Relaxed structures: Pnnm NiSb2(010) on Pm-3m ZrRu(110)

3 cells of NiSb2(010) on 4 of ZrRu(110), with [101] along [001]; the film is strained by +2.7% and −2.4% in the plane and −0.1% along its normal. The learned potential PET-MAD placed the film on the substrate, for up to three pairs of terminations. DFT then relaxed up to 6 Å on each side of the interface, with the rest of the substrate held and the rest of the film rigid, and the same atoms of each slab alone.

The interface (12 Ni, 20 Ru, 24 Sb and 20 Zr atoms), relaxed in r2SCAN+rVV10:
76
Lattice="6.5082 0 0 0 9.204 0 0 0 35.84" pbc="T T F"
Zr 0.007 0 6.676
Zr 3.261 0 6.676
Zr 0.007 4.602 6.676
Zr 3.261 4.602 6.676
Ru 1.634 2.298 6.924
Ru 4.888 2.298 6.924
Ru 1.634 6.9 6.924
Ru 4.888 6.9 6.924
Zr 0.006 2.301 8.992
Zr 3.26 2.301 8.992
Ru 1.627 4.6 9.011
Ru 4.881 4.6 9.011
Zr 0.006 6.904 8.992
Zr 3.26 6.904 8.992
Ru 1.627 9.202 9.011
Ru 4.881 9.202 9.011
Zr 0 0 11.331
Zr 3.254 0 11.331
Ru 1.627 2.301 11.331
Ru 4.881 2.301 11.331
Zr 0 4.602 11.331
Zr 3.254 4.602 11.331
Ru 1.627 6.903 11.331
Ru 4.881 6.903 11.331
Ru 1.603 0 13.641
Zr 3.249 2.288 13.572
Zr 6.495 2.297 13.632
Ru 1.64 4.616 13.623
Ru 4.894 4.595 13.612
Zr 0.002 6.916 13.641
Zr 3.245 6.922 13.646
Ru 4.87 0.007 13.656
Ru 1.551 2.296 15.734
Ru 4.869 2.306 15.821
Ru 4.84 6.84 15.767
Ru 1.652 6.947 15.837
Zr 3.348 4.491 15.905
Zr 3.125 0.143 16.011
Zr 6.501 4.684 16.02
Zr 6.455 9.151 16.061
Sb 0.087 2.398 17.968
Sb 4.476 7.977 18.148
Sb 1.891 5.528 18.151
Ni 4.364 1.348 18.673
Ni 2.096 7.819 18.941
Ni 6.321 4.618 19.085
Sb 4.028 3.847 19.602
Sb 1.982 0.974 19.662
Sb 6.368 6.997 19.91
Sb 5.226 0.864 21.055
Sb 0.817 3.914 21.237
Sb 3.05 7.027 21.176
Ni 1.023 1.531 22.011
Ni 3.146 4.59 21.981
Ni 5.343 7.705 22.071
Sb 3.361 2.19 22.823
Sb 5.435 5.275 22.912
Sb 1.161 8.371 22.9
Sb 0.045 2.225 24.276
Sb 2.214 5.293 24.276
Sb 4.383 8.361 24.276
Ni 4.241 1.559 25.138
Ni 6.41 4.627 25.138
Ni 2.072 7.695 25.138
Sb 1.941 0.885 25.973
Sb 4.111 3.953 25.973
Sb 6.28 7.021 25.973
Sb 5.029 0.998 27.577
Sb 0.691 4.066 27.577
Sb 2.86 7.134 27.577
Ni 0.939 1.585 28.083
Ni 3.109 4.653 28.083
Ni 5.278 7.721 28.083
Sb 3.042 2.4 29.196
Sb 5.212 5.468 29.196
Sb 0.873 8.536 29.196

The strained slab of Pnnm NiSb2(010) alone (12 Ni and 24 Sb atoms), relaxed in r2SCAN+rVV10:
36
Lattice="6.5082 0 0 0 9.204 0 0 0 25.6" pbc="T T F"
Sb 6.27 2.432 7.212
Sb 1.931 5.5 7.211
Sb 4.1 8.568 7.211
Ni 4.146 1.63 8.29
Ni 6.316 4.698 8.29
Ni 1.977 7.766 8.29
Sb 1.755 1.018 8.833
Sb 3.925 4.086 8.833
Sb 6.094 7.154 8.833
Sb 5.211 0.867 10.366
Sb 0.872 3.935 10.366
Sb 3.041 7.003 10.366
Ni 0.982 1.56 11.251
Ni 3.152 4.628 11.251
Ni 5.321 7.696 11.251
Sb 3.302 2.23 12.096
Sb 5.471 5.298 12.096
Sb 1.132 8.366 12.096
Sb 0.037 2.236 13.493
Sb 2.207 5.304 13.493
Sb 4.376 8.372 13.493
Ni 4.234 1.57 14.355
Ni 6.403 4.637 14.355
Ni 2.064 7.705 14.355
Sb 1.934 0.895 15.19
Sb 4.103 3.963 15.19
Sb 6.273 7.032 15.19
Sb 5.022 1.009 16.794
Sb 0.683 4.077 16.794
Sb 2.853 7.145 16.794
Ni 0.932 1.596 17.301
Ni 3.101 4.664 17.301
Ni 5.271 7.732 17.301
Sb 3.035 2.411 18.414
Sb 5.204 5.479 18.414
Sb 0.865 8.547 18.414
